Relaxed structures: Cd2InSbO2

Hydrostatic pressure was applied to Cd2InSbO2. The atoms and the lattice relaxed at each pressure.

Cd2InSbO2 (I4/mmm), at 2.5 GPa, relaxed in PBEsol (VASP):
{"group": "I4/mmm", "cell": {"a": 4.316, "c": 11.552}, "sites": [["Cd", "4d", 0, 0.5, 0.25], ["In", "2b", 0, 0, 0.5], ["O", "4e", 0, 0, 0.3109], ["Sb", "2a", 0, 0, 0]]}

Cd2InSbO2 (I4/mmm), at 5 GPa, relaxed in PBEsol (VASP):
{"group": "I4/mmm", "cell": {"a": 4.295, "c": 11.381}, "sites": [["Cd", "4d", 0, 0.5, 0.25], ["In", "2b", 0, 0, 0.5], ["O", "4e", 0, 0, 0.3102], ["Sb", "2a", 0, 0, 0]]}

Cd2InSbO2 (I4/mmm), at 7.5 GPa, relaxed in PBEsol (VASP):
{"group": "I4/mmm", "cell": {"a": 4.276, "c": 11.238}, "sites": [["Cd", "4d", 0, 0.5, 0.25], ["In", "2b", 0, 0, 0.5], ["O", "4e", 0, 0, 0.3095], ["Sb", "2a", 0, 0, 0]]}
